Relaxed structures from a DFT study of these cases:
- N on O's site with added H near the interface of amorphous Al2O3 on amorphous InGaZn4O7
- N on O's site near the interface of amorphous Al2O3 on amorphous InGaZn4O7

They can include metastable forms and reference structures, such as a clean host or a free molecule. Learned potentials proposed many of the starting structures, and made any amorphous part.

A periodic cell (Al52Ga11In11NO154Zn44, net moment 1 μB), relaxed in HSE06:
273
Lattice="11 0 0 0 11 0 0 0 25.5228" pbc="T T T"
Al 3.617 1.337 0.025
Zn 3.567 4.383 0.039
Zn 0.556 1.332 0.184
O 5.517 3.883 0.158
O 8.566 7.753 0.16
Al 10.683 4.584 0.328
Zn 2.241 6.963 0.348
Zn 5.082 8.626 0.346
Zn 10.518 7.906 0.444
Ga 6.641 0.481 0.485
O 7.001 9.715 0.553
In 7.561 5.815 0.657
O 3.193 8.828 0.758
Zn 8.626 2.255 1.409
O 2.982 5.604 1.42
O 5.987 7.2 1.395
O 3.959 1.84 1.686
O 10.442 1.53 1.827
O 7.78 3.932 2.044
O 6.865 1.337 2.092
O 10.857 4.466 2.117
O 0.854 7.597 2.116
In 7.742 8.436 2.093
In 5.726 3.175 2.246
Zn 4.452 6.516 2.365
O 8.569 6.544 2.526
Zn 1.353 5.7 2.573
Zn 2.371 8.892 2.601
Zn 10.748 10.87 2.808
O 9.538 9.345 2.925
Ga 3.056 0.94 3.045
O 1.692 10.666 3.015
Zn 0.344 2.767 3.149
O 4.867 4.855 3.276
In 8.964 4.787 3.592
Zn 10.509 7.718 3.597
O 3.786 7.9 3.62
O 6.95 9.581 3.607
Zn 6.303 0.632 3.842
O 2.185 2.432 3.791
O 4.404 10.998 3.845
O 5.536 2.533 4.352
O 1.974 5.445 4.438
Zn 5.287 8.932 4.422
In 3.453 3.84 4.619
Ga 8.625 10.004 4.561
O 10.219 3.344 4.692
O 10.27 0.131 4.787
Zn 5.754 5.692 4.79
O 0.904 8.343 4.936
O 9.979 6.231 4.952
Zn 2.601 7.303 5.083
O 7.58 4.977 5.231
O 7.674 0.42 5.34
Zn 0.959 10.28 5.322
O 6.339 7.338 5.517
Zn 4.269 0.454 5.729
In 0.401 4.808 5.721
O 8.934 8.555 5.654
Ga 8.123 6.798 5.819
Zn 9.435 1.564 5.901
O 4.65 4.631 6.073
O 2.42 0.218 6.216
In 6.451 3.216 6.167
O 5.125 9.732 6.192
O 1.823 3.58 6.678
In 10.71 7.904 6.679
O 3.256 7.738 6.851
Zn 6.648 10.818 6.912
O 5.377 1.464 7.019
Zn 1.538 1.666 7.033
O 8.189 2.446 7.137
Zn 5.33 8.105 7.191
O 0.611 6.108 7.436
O 0.724 9.506 7.461
Zn 2.775 9.59 7.464
O 10.714 1.493 7.59
N 8.815 7.095 7.654
Zn 4.702 5.117 7.958
O 6.285 4.066 8.179
Zn 2.363 6.788 8.248
Zn 9.699 2.882 8.517
Ga 1.987 3.846 8.528
O 5.609 6.772 8.538
O 6.787 9.728 8.487
Zn 4.246 1.191 8.577
Zn 0.049 10.861 8.658
Zn 6.992 2.373 8.786
Zn 7.308 5.674 8.838
O 2.578 2.136 8.908
O 3.842 10.316 8.926
Zn 10.364 5.712 9.013
O 3.145 5.124 9.12
In 8.329 8.576 9.182
O 8.826 4.549 9.283
O 0.432 4.003 9.465
O 9.527 10.177 9.732
O 5.696 1.434 9.937
O 2.38 7.756 9.863
O 8.579 2.101 10.071
Zn 5.721 10.282 10.113
O 10.498 7.126 10.31
O 1.191 10.987 10.262
O 7.545 7.117 10.437
Zn 5.537 7.307 10.402
In 2.867 9.637 10.696
Ga 8.59 0.43 10.843
In 2.162 1.713 10.986
Ga 8.44 3.713 11.102
Ga 1.134 7.285 11.097
Zn 3.497 5.119 11.235
O 4.782 8.874 11.25
O 6.624 3.927 11.342
Ga 5.426 2.498 11.399
Zn 0.445 4.411 11.43
Zn 10.806 10.007 11.422
O 7.202 10.438 11.389
O 3.726 3.201 11.518
Zn 9.005 6.984 11.737
O 3.501 0.338 11.824
O 9.62 4.942 11.836
O 4.96 6.168 11.949
O 1.742 5.786 12.072
O 1.227 8.844 12.058
O 9.821 0.476 12.183
O 0.764 2.671 12.19
O 9.431 8.682 12.656
Zn 6.483 5.321 12.781
O 8.466 2.659 12.889
Zn 4.747 7.875 12.988
Zn 7.768 9.61 13.036
O 5.647 1.653 13.133
Ga 10.201 2.017 13.154
Al 4.139 0.548 13.423
O 8.017 6.259 13.61
Zn 0.043 8.596 13.705
Zn 9.676 5.304 13.8
O 3.025 7.551 13.895
Al 2.032 6.085 14.05
Ga 7.129 2.439 14.121
Zn 4.322 3.268 14.082
O 6.359 8.346 14.106
Zn 1.594 2.685 14.167
O 2.739 4.439 14.245
O 0.242 6.682 14.238
O 3.215 1.667 14.306
O 6.195 4.085 14.339
O 4.243 9.998 14.342
O 10.532 3.748 14.398
O 0.2 1.27 14.45
O 7.223 10.655 14.62
O 1.254 9.649 14.854
Al 7.576 7.329 14.977
Al 2.87 8.939 14.958
Al 5.804 9.775 15.261
Al 0.375 0.015 15.577
O 7.808 1.9 15.773
O 9.047 7.835 15.847
Al 8.135 0.193 15.993
O 4.349 5.696 16.017
O 1.835 6.019 15.998
O 9.721 10.431 15.968
Al 10.768 3.784 16.114
Al 5.901 4.786 16.06
Al 0.201 6.719 16.063
O 4.602 3.253 16.166
Al 2.973 4.441 16.155
O 6.812 6.386 16.226
O 1.5 3.266 16.265
O 5.338 0.17 16.561
O 10.113 5.43 16.589
O 3.188 8.423 16.601
O 6.37 8.907 16.703
O 7.402 4.168 16.976
Al 9.736 8.971 16.972
O 0.909 0.551 17.08
Al 4.847 1.789 17.116
O 0.337 8.198 17.071
O 9.854 2.889 17.249
Al 3.508 6.496 17.409
Al 1.625 2.011 17.54
Al 7.967 2.55 17.529
Al 8.557 5.372 17.543
O 7.741 0.015 17.732
Al 6.419 7.461 17.793
Al 1.926 8.656 17.839
O 3.291 1.538 17.943
O 3.071 4.73 17.937
Al 6.086 10.251 17.981
O 6.174 2.347 18.208
O 5.021 6.565 18.437
O 7.78 6.6 18.562
O 2.416 7.195 18.627
O 9.485 9.435 18.669
O 2.221 10.038 18.844
O 1.097 2.949 18.93
O 8.794 1.904 19.086
Al 10.201 3.079 19.103
O 9.169 4.58 19.096
O 5.984 8.823 19.076
Al 8.943 0.143 19.238
O 5.092 0.138 19.324
Al 3.331 0.344 19.253
Al 2.513 4.19 19.492
Al 5.739 3.1 19.722
O 3.943 3.106 20.105
O 6.45 4.694 20.051
O 1.136 5.294 20.073
Al 8.179 5.628 20.148
Al 5.189 5.932 20.076
O 0.731 8.414 20.146
Al 10.005 8.508 20.063
O 10.673 0.254 20.261
Al 2.027 6.957 20.334
Al 1.179 10.148 20.423
O 9.329 7.001 20.459
O 3.57 5.573 20.634
Al 5.044 8.64 20.565
O 7.758 10.81 20.552
O 2.444 0.423 20.789
Al 6.108 0.346 20.863
O 10.531 3.029 20.941
O 3.316 8.326 20.972
O 5.904 2.069 21.146
O 5.856 7.155 21.185
Al 0.571 4.359 21.423
O 9.52 9.187 21.641
O 5.295 9.985 21.65
Al 10.745 1.428 21.666
Al 4.256 2.628 21.844
O 2.188 3.759 22.041
O 8.376 5.545 22.015
O 1.837 6.633 22.134
Al 9.028 7.294 22.183
Al 8.41 10.487 22.22
O 0.943 10.079 22.359
O 9.235 1.128 22.519
Al 3.282 5.329 22.505
Al 2.345 0.32 22.581
Al 2.982 8.059 22.74
O 3.957 1.145 22.767
O 4.712 4.075 22.815
O 1.065 1.62 22.928
O 6.837 0.321 22.977
O 10.786 4.811 22.961
O 7.634 7.925 23.003
Al 5.976 7.211 23.075
O 4.214 6.817 23.156
Al 8.952 4.586 23.337
O 10.438 7.488 23.26
O 7.556 3.377 23.395
Al 10.615 9.302 23.366
Al 5.065 10.557 23.373
Al 7.897 1.657 23.538
O 3.256 9.838 23.471
Al 0.818 6.354 23.648
Al 1.643 3.266 23.768
O 8.963 9.943 23.884
Al 6.041 4.212 23.995
O 2.276 5.088 24.083
O 5.752 8.862 24.068
O 6.538 5.872 24.203
O 1.937 7.862 24.205
Al 7.704 8.88 24.543
O 3.011 2.731 24.76
Al 2.115 9.563 24.987
O 5.044 0.401 25.067
O 0.391 3.162 25.096
O 9.074 4.745 25.115
O 0.296 9.526 25.075
O 8.01 1.459 25.258
O 0.345 6.152 25.421
O 2.172 0.313 25.471

A periodic cell (Al52Ga11In11NO154Zn44, charge -1), relaxed in HSE06:
273
Lattice="11 0 0 0 11 0 0 0 25.5228" pbc="T T T"
Al 3.627 1.347 0
Zn 3.566 4.402 0.046
O 8.563 7.746 0.14
Zn 0.564 1.331 0.199
O 5.531 3.902 0.157
Al 10.69 4.58 0.338
Zn 5.078 8.62 0.342
Zn 2.197 6.999 0.402
Ga 6.643 0.479 0.495
Zn 10.505 7.913 0.469
O 7.002 9.714 0.539
In 7.564 5.804 0.664
O 3.198 8.849 0.754
Zn 8.63 2.258 1.426
O 2.978 5.615 1.419
O 5.979 7.195 1.381
O 3.971 1.848 1.661
O 10.44 1.532 1.818
O 6.861 1.336 2.098
O 7.801 3.931 2.073
O 10.877 4.461 2.118
O 0.871 7.601 2.103
In 7.736 8.429 2.081
In 5.746 3.187 2.242
Zn 4.443 6.528 2.37
O 8.559 6.541 2.495
Zn 1.353 5.699 2.608
Zn 2.371 8.915 2.616
Zn 10.768 10.866 2.806
O 9.537 9.362 2.851
O 1.703 10.705 2.87
Ga 3.053 0.958 3.018
Zn 0.336 2.762 3.15
O 4.89 4.867 3.262
In 8.976 4.828 3.634
Zn 10.499 7.742 3.599
O 3.78 7.918 3.616
O 6.925 9.588 3.572
O 2.192 2.444 3.776
O 4.379 0.029 3.861
Zn 6.279 0.646 3.86
O 5.554 2.562 4.346
O 2.053 5.431 4.433
Zn 5.285 8.937 4.432
Ga 8.607 9.996 4.512
In 3.497 3.819 4.616
O 10.209 3.294 4.701
O 10.246 0.117 4.77
Zn 5.758 5.697 4.785
O 10.168 6.165 4.841
O 0.908 8.361 4.923
Zn 2.587 7.311 5.082
O 7.667 0.404 5.325
O 7.596 5.066 5.261
O 6.236 7.364 5.546
O 8.948 8.46 5.454
Zn 0.838 10.242 5.464
In 0.464 4.756 5.692
Zn 4.201 0.418 5.753
Zn 9.419 1.581 5.879
Ga 7.992 6.878 5.966
O 4.669 4.632 6.082
In 6.44 3.224 6.192
O 5.135 9.754 6.194
O 2.36 0.174 6.258
In 10.639 7.785 6.625
O 1.861 3.532 6.67
O 3.216 7.76 6.859
Zn 6.633 10.861 6.917
O 5.324 1.477 6.997
Zn 1.522 1.644 7.087
O 8.165 2.428 7.137
Zn 5.23 8.133 7.212
O 0.661 6.064 7.393
O 0.61 9.441 7.449
Zn 2.674 9.567 7.517
O 10.684 1.452 7.594
N 8.829 6.924 7.695
Zn 4.719 5.136 7.975
O 6.295 4.079 8.191
Zn 2.336 6.76 8.241
Ga 1.976 3.849 8.52
O 5.606 6.798 8.527
O 6.813 9.798 8.506
Zn 4.235 1.176 8.579
Zn 9.707 2.847 8.557
Zn 10.983 10.815 8.663
Zn 7.008 2.4 8.828
Zn 7.395 5.683 8.761
O 2.563 2.131 8.921
Zn 10.204 5.747 8.884
O 3.814 10.299 8.921
In 8.323 8.512 9.036
O 3.15 5.107 9.127
O 0.401 4 9.413
O 8.788 4.43 9.375
O 2.378 7.748 9.846
O 9.495 10.094 9.752
O 5.674 1.426 9.933
O 8.563 2.02 10.095
Zn 5.733 10.264 10.127
O 1.171 10.954 10.243
O 10.521 7.03 10.317
O 7.551 7.137 10.421
Zn 5.565 7.285 10.401
In 2.862 9.618 10.7
Ga 8.563 0.354 10.848
In 2.129 1.691 10.979
Ga 8.425 3.667 11.118
Ga 1.145 7.243 11.079
Zn 3.499 5.089 11.235
O 4.776 8.852 11.245
Ga 5.402 2.459 11.414
O 6.609 3.869 11.397
Zn 0.388 4.425 11.357
Zn 10.788 9.938 11.393
O 3.705 3.172 11.54
O 7.14 10.472 11.47
Zn 9.014 6.96 11.691
O 3.467 0.322 11.836
O 9.587 4.919 11.873
O 4.964 6.145 11.947
O 1.224 8.804 12.049
O 1.744 5.753 12.075
O 9.819 0.408 12.178
O 0.724 2.672 12.155
O 9.421 8.638 12.668
Zn 6.488 5.301 12.786
O 8.475 2.62 12.916
Zn 4.746 7.853 12.976
Zn 7.765 9.574 13.045
Ga 10.2 1.958 13.113
O 5.616 1.635 13.165
Al 4.101 0.542 13.437
O 8.001 6.237 13.64
Zn 0.043 8.578 13.695
Zn 9.671 5.294 13.806
O 3.027 7.538 13.898
Al 2.03 6.071 14.036
Ga 7.12 2.417 14.127
Zn 1.558 2.722 14.146
Zn 4.312 3.247 14.079
O 6.341 8.33 14.118
O 3.167 1.666 14.306
O 2.744 4.436 14.257
O 0.254 6.679 14.259
O 0.19 1.272 14.443
O 10.576 3.771 14.413
O 6.193 4.064 14.353
O 4.229 9.997 14.353
O 7.226 10.632 14.636
O 1.251 9.642 14.845
Al 7.565 7.318 14.985
Al 2.865 8.928 14.955
Al 5.795 9.766 15.261
Al 0.381 0.015 15.566
O 7.8 1.887 15.787
O 9.019 7.846 15.866
Al 8.136 0.181 15.999
O 4.358 5.685 16.027
O 1.855 6.014 16.02
O 9.729 10.435 15.977
Al 10.779 3.794 16.127
Al 5.904 4.774 16.061
Al 0.225 6.709 16.077
O 4.595 3.24 16.171
Al 2.982 4.427 16.162
O 6.818 6.375 16.247
O 1.506 3.266 16.282
O 5.334 0.167 16.568
O 10.119 5.439 16.613
O 3.181 8.422 16.601
O 6.335 8.895 16.71
O 7.405 4.162 16.981
Al 9.738 8.971 16.973
O 0.924 0.543 17.07
Al 4.847 1.782 17.125
O 0.338 8.197 17.073
O 9.858 2.891 17.251
Al 3.496 6.488 17.406
Al 1.628 2.005 17.543
Al 7.972 2.549 17.528
Al 8.548 5.38 17.543
O 7.74 10.99 17.737
Al 6.412 7.456 17.799
Al 1.926 8.658 17.842
O 3.079 4.721 17.948
O 3.293 1.534 17.957
Al 6.079 10.241 17.983
O 6.177 2.341 18.214
O 5.009 6.57 18.444
O 7.77 6.597 18.578
O 2.409 7.194 18.628
O 9.498 9.432 18.674
O 1.097 2.939 18.938
O 2.221 10.037 18.853
O 8.798 1.893 19.08
Al 10.2 3.078 19.103
O 9.161 4.574 19.098
O 5.992 8.821 19.087
Al 8.944 0.134 19.238
O 5.093 0.133 19.329
Al 3.333 0.341 19.265
Al 2.513 4.184 19.501
Al 5.739 3.094 19.726
O 3.945 3.098 20.112
O 6.446 4.688 20.054
O 1.134 5.292 20.073
Al 5.186 5.927 20.075
Al 10.012 8.503 20.066
Al 8.179 5.626 20.152
O 0.737 8.413 20.157
O 10.679 0.254 20.266
Al 2.03 6.955 20.337
Al 1.182 10.147 20.436
O 9.338 6.995 20.459
O 3.568 5.568 20.634
Al 5.048 8.633 20.568
O 7.764 10.807 20.555
O 2.451 0.415 20.803
Al 6.114 0.34 20.867
O 10.525 3.031 20.94
O 3.322 8.318 20.974
O 5.906 2.063 21.149
O 5.858 7.147 21.184
Al 0.568 4.36 21.426
O 9.525 9.186 21.639
Al 10.747 1.431 21.667
O 5.301 9.98 21.65
Al 4.259 2.623 21.85
O 2.188 3.761 22.035
O 8.379 5.544 22.016
O 1.839 6.633 22.136
Al 9.035 7.293 22.183
Al 8.417 10.484 22.221
O 0.943 10.081 22.371
O 9.238 1.128 22.522
Al 3.281 5.325 22.506
Al 2.344 0.321 22.6
Al 2.988 8.051 22.746
O 3.96 1.143 22.775
O 4.717 4.074 22.811
O 1.067 1.63 22.919
O 6.843 0.317 22.975
O 10.784 4.809 22.961
O 7.636 7.934 22.987
Al 5.983 7.206 23.072
O 4.22 6.808 23.153
Al 8.953 4.585 23.343
O 10.445 7.487 23.255
O 7.558 3.373 23.39
Al 10.62 9.298 23.377
Al 5.07 10.546 23.374
Al 7.899 1.653 23.544
O 3.266 9.825 23.461
Al 0.826 6.354 23.659
Al 1.647 3.271 23.769
O 8.969 9.941 23.883
Al 6.046 4.215 23.992
O 2.271 5.087 24.077
O 5.754 8.854 24.063
O 6.556 5.87 24.189
O 1.945 7.855 24.212
Al 7.705 8.878 24.537
O 3.033 2.752 24.746
Al 2.12 9.563 24.982
O 5.053 0.399 25.06
O 0.404 3.162 25.098
O 9.077 4.729 25.12
O 0.302 9.519 25.08
O 8.007 1.464 25.264
O 2.177 0.333 25.387
O 0.333 6.154 25.42

A periodic cell (Al52Ga11In11NO154Zn44, charge +4, net moment 1 μB), relaxed in HSE06:
273
Lattice="11 0 0 0 11 0 0 0 25.5228" pbc="T T T"
Al 3.628 1.355 -0.001
Zn 3.591 4.392 0.029
Zn 0.576 1.376 0.131
O 5.59 3.991 0.142
Al 10.662 4.615 0.303
Zn 2.299 6.925 0.259
O 8.534 7.667 0.268
Zn 5.085 8.634 0.346
Zn 10.536 7.914 0.411
Ga 6.657 0.504 0.478
In 7.373 5.743 0.489
O 7.003 9.726 0.561
O 3.201 8.823 0.732
Zn 8.629 2.357 1.325
O 3.002 5.615 1.413
O 6.021 7.18 1.404
O 3.999 1.902 1.651
O 10.451 1.634 1.775
O 7.788 4.102 1.99
O 6.908 1.42 2.068
O 10.797 4.55 2.123
O 0.845 7.612 2.101
In 7.725 8.486 2.114
In 5.747 3.22 2.255
Zn 4.457 6.532 2.374
Zn 2.371 8.896 2.545
Zn 1.373 5.736 2.556
Zn 10.727 10.944 2.666
O 9.553 9.437 2.865
Ga 3.108 0.992 2.997
O 1.719 10.719 2.964
Zn 0.368 2.793 3.137
O 8.503 6.865 3.247
O 4.872 4.87 3.301
In 9.021 4.777 3.567
Zn 10.541 7.814 3.55
O 3.813 7.956 3.58
O 6.992 9.682 3.647
O 4.442 0.07 3.839
Zn 6.378 0.687 3.83
O 2.215 2.454 3.784
O 5.632 2.547 4.385
O 2.011 5.47 4.437
Zn 5.267 9.035 4.397
Ga 8.721 10.101 4.54
In 3.477 3.867 4.619
O 10.35 0.213 4.704
O 10.248 3.374 4.686
Zn 5.759 5.714 4.823
O 1.005 8.472 4.846
Zn 1.157 10.434 4.958
O 10.104 6.317 5.108
Ga 8.158 7.001 5.144
Zn 2.66 7.336 5.051
O 7.605 4.997 5.154
O 7.768 0.494 5.403
O 6.351 7.405 5.45
Zn 4.35 0.581 5.717
In 0.437 4.835 5.725
O 8.994 8.642 5.663
Zn 9.48 1.597 5.885
O 4.719 4.58 6.111
O 2.474 0.21 6.174
In 6.571 3.301 6.174
O 5.103 9.804 6.195
In 10.819 7.994 6.528
O 1.786 3.549 6.678
O 3.36 7.71 6.811
Zn 6.685 10.804 6.886
Zn 1.542 1.622 6.982
O 5.481 1.539 7.098
O 8.309 2.583 7.25
Zn 5.447 8.131 7.167
O 0.682 6.199 7.42
Zn 2.913 9.595 7.352
O 10.749 1.293 7.544
O 0.933 9.198 7.736
N 8.803 7.155 7.851
Zn 4.652 5.096 7.958
O 8.801 5.942 8.123
Zn 2.376 6.913 8.237
O 6.328 4.135 8.37
O 6.68 9.639 8.434
Zn 9.839 2.654 8.547
Ga 1.925 3.818 8.512
Zn 4.232 1.226 8.573
O 5.456 6.798 8.593
Zn 0.144 10.685 8.612
Zn 6.95 2.348 8.765
O 2.532 2.129 8.926
O 3.818 10.353 8.944
Zn 10.665 5.787 9.023
O 3.054 5.097 9.122
O 0.226 3.927 9.345
Zn 6.929 5.647 9.349
In 8.079 8.746 9.591
O 9.553 10.198 9.697
O 5.715 1.396 9.976
O 2.646 7.639 10.01
O 8.607 2.183 10.107
Zn 5.625 10.309 10.074
Zn 4.776 7.36 10.264
O 1.157 10.977 10.295
O 7.6 6.995 10.516
O 10.649 6.979 10.458
In 2.825 9.695 10.713
Ga 8.664 0.444 10.816
In 2.128 1.695 11.001
Ga 1.288 7.233 11.196
O 7.332 10.245 11.2
Zn 3.462 5.021 11.277
O 4.757 8.964 11.304
Ga 5.361 2.426 11.444
O 6.568 3.884 11.378
Zn 0.365 4.36 11.448
Zn 10.794 9.961 11.425
O 3.684 3.141 11.535
Ga 8.324 3.443 11.476
O 9.502 4.796 11.712
Zn 9.069 6.906 11.777
O 3.479 0.362 11.859
O 4.894 6.166 11.891
O 1.726 5.662 12.1
O 1.261 8.836 12.063
O 9.822 0.462 12.211
O 0.73 2.635 12.213
O 9.45 8.677 12.594
Zn 6.412 5.364 12.776
O 8.416 2.478 13.044
Zn 4.764 7.871 12.984
Zn 7.778 9.588 13.025
O 5.628 1.583 13.161
Ga 10.227 1.949 13.26
Al 4.11 0.497 13.467
O 8.023 6.219 13.579
Zn 0.043 8.554 13.69
Zn 9.652 5.249 13.808
O 3.008 7.488 13.859
Zn 4.311 3.231 14.143
Al 2.005 6.024 14.058
O 6.393 8.322 14.079
Ga 7.027 2.373 14.24
Zn 1.63 2.649 14.18
O 0.189 6.632 14.162
O 6.174 4.071 14.327
O 2.731 4.385 14.256
O 4.248 9.928 14.345
O 3.222 1.611 14.39
O 10.481 3.666 14.37
O 0.248 1.224 14.556
O 7.249 10.642 14.599
O 1.266 9.577 14.883
Al 7.589 7.292 14.964
Al 2.887 8.851 14.955
Al 5.826 9.751 15.252
Al 0.384 10.904 15.602
O 7.787 1.86 15.827
O 9.097 7.787 15.791
O 1.738 5.967 15.939
Al 8.131 0.157 16.018
O 4.322 5.694 16.005
Al 0.102 6.691 16.004
O 9.732 10.397 16.012
Al 10.732 3.734 16.103
Al 5.877 4.768 16.074
O 4.617 3.249 16.183
Al 2.93 4.46 16.16
O 6.832 6.352 16.218
O 1.473 3.234 16.264
O 5.345 0.144 16.543
O 10.04 5.367 16.507
O 3.176 8.355 16.601
O 6.441 8.892 16.679
O 7.379 4.128 16.975
Al 9.693 8.912 16.995
Al 4.856 1.769 17.111
O 0.296 8.14 17.06
O 0.9 0.516 17.187
O 9.893 2.788 17.256
Al 3.552 6.495 17.435
Al 8.512 5.358 17.513
Al 1.646 2.082 17.594
Al 7.942 2.519 17.569
O 7.734 0.003 17.749
Al 6.436 7.456 17.796
Al 1.869 8.589 17.812
O 3.283 1.529 17.91
O 3.034 4.739 17.93
Al 6.087 10.237 17.977
O 6.161 2.309 18.22
O 5.061 6.516 18.42
O 7.814 6.618 18.548
O 2.457 7.208 18.639
O 2.038 10.187 18.576
O 9.465 9.424 18.672
O 1.093 2.952 18.981
O 9.163 4.565 19.046
O 5.95 8.802 19.039
O 8.759 1.906 19.115
Al 10.18 3.067 19.12
Al 3.317 0.333 19.211
O 5.058 0.1 19.312
Al 8.911 0.141 19.261
Al 2.526 4.229 19.524
Al 5.745 3.097 19.72
O 6.467 4.687 20.041
Al 9.995 8.483 20.048
O 3.939 3.107 20.081
O 1.129 5.325 20.056
Al 8.205 5.612 20.133
Al 5.209 5.924 20.078
O 0.742 8.469 20.055
O 10.634 0.301 20.256
Al 2.032 6.967 20.33
O 9.382 6.962 20.461
Al 5.029 8.646 20.544
Al 1.063 10.184 20.454
O 3.572 5.585 20.614
O 7.73 10.782 20.557
O 2.439 0.308 20.732
Al 6.089 0.337 20.874
O 3.294 8.354 20.93
O 10.489 3.063 20.955
O 5.892 2.062 21.136
O 5.857 7.172 21.159
Al 0.552 4.392 21.405
O 9.517 9.177 21.623
Al 10.711 1.464 21.68
O 5.286 9.967 21.651
Al 4.245 2.629 21.817
O 2.172 3.794 22.014
O 8.369 5.541 21.995
O 1.819 6.664 22.114
Al 9.028 7.284 22.179
Al 8.388 10.458 22.227
O 0.912 10.088 22.348
O 9.223 1.102 22.523
Al 3.276 5.356 22.487
Al 2.341 0.312 22.552
O 3.936 1.145 22.723
Al 2.96 8.093 22.713
O 4.688 4.08 22.773
O 1.075 1.632 22.896
O 6.82 0.315 22.966
O 10.786 4.838 22.951
Al 5.958 7.248 23.029
O 7.64 7.917 23.015
O 4.196 6.857 23.116
Al 8.96 4.574 23.3
O 10.418 7.501 23.279
O 7.549 3.376 23.354
Al 10.603 9.31 23.377
Al 5.066 10.553 23.371
Al 7.877 1.655 23.51
O 3.243 9.855 23.458
Al 0.804 6.372 23.63
Al 1.659 3.298 23.745
Al 6.03 4.204 23.907
O 8.948 9.916 23.899
O 2.293 5.12 24.071
O 6.49 5.873 24.092
O 5.758 8.863 24.076
O 1.917 7.89 24.182
Al 7.703 8.846 24.569
O 3.04 2.756 24.729
Al 2.113 9.579 24.982
O 5.057 0.417 25.056
O 0.411 3.208 25.079
O 9.049 4.753 25.084
O 0.291 9.551 25.082
O 8.01 1.482 25.231
O 0.353 6.167 25.41
O 2.183 0.332 25.481
